Relaxed surfaces of KIrPtAsSi (Imm2)

Miller indices refer to the conventional cell with roughly a = 4.1 Å, b = 4.1 Å, c = 13.2 Å. A slab's termination, or an adsorbate's site, needn't be the most stable one. Unless it was free, the lattice is the bulk crystal's, which may come from another functional.

A (001) slab (4 As, 4 Ir, 4 K, 4 Pt and 4 Si atoms), relaxed in r2SCAN with the first 6 atoms held:
20
Lattice="5.6541 0 0 0.0169 5.6541 0 0 0 29.117" pbc="T T F"
As 0 0 12.588
As 2.836 2.827 12.588
K 2.827 0 14.559
K 0.008 2.827 14.559
Si 0 0 16.597
Si 2.836 2.827 16.597
K 0 0 8.079
Si 2.827 0 9.812
Si 0.008 2.827 9.812
Ir 1.418 1.414 11.143
Pt 4.243 1.415 11.11
Pt 1.428 4.239 11.11
Ir 4.253 4.24 11.143
Pt 1.417 1.412 17.876
Ir 4.245 1.414 17.905
Ir 1.426 4.24 17.905
Pt 4.254 4.242 17.876
As 2.827 0 19.367
As 0.008 2.827 19.367
K 2.836 2.827 20.946

A (001) slab (2 As, 2 Ir, 2 K, 2 Pt and 2 Si atoms), relaxed in r2SCAN with the first 4 atoms held:
10
Lattice="3.9921 0 0 0 4.004 0 0 0 27.1468" pbc="T T F"
Pt 1.996 0 11.102
Ir 0 2.002 11.129
As 0 0 12.588
K 1.996 2.002 14.559
K 0 0 8.038
Si 1.996 2.002 9.799
Si 0 0 16.61
Ir 1.996 0 17.919
Pt 0 2.002 17.893
As 1.996 2.002 19.377
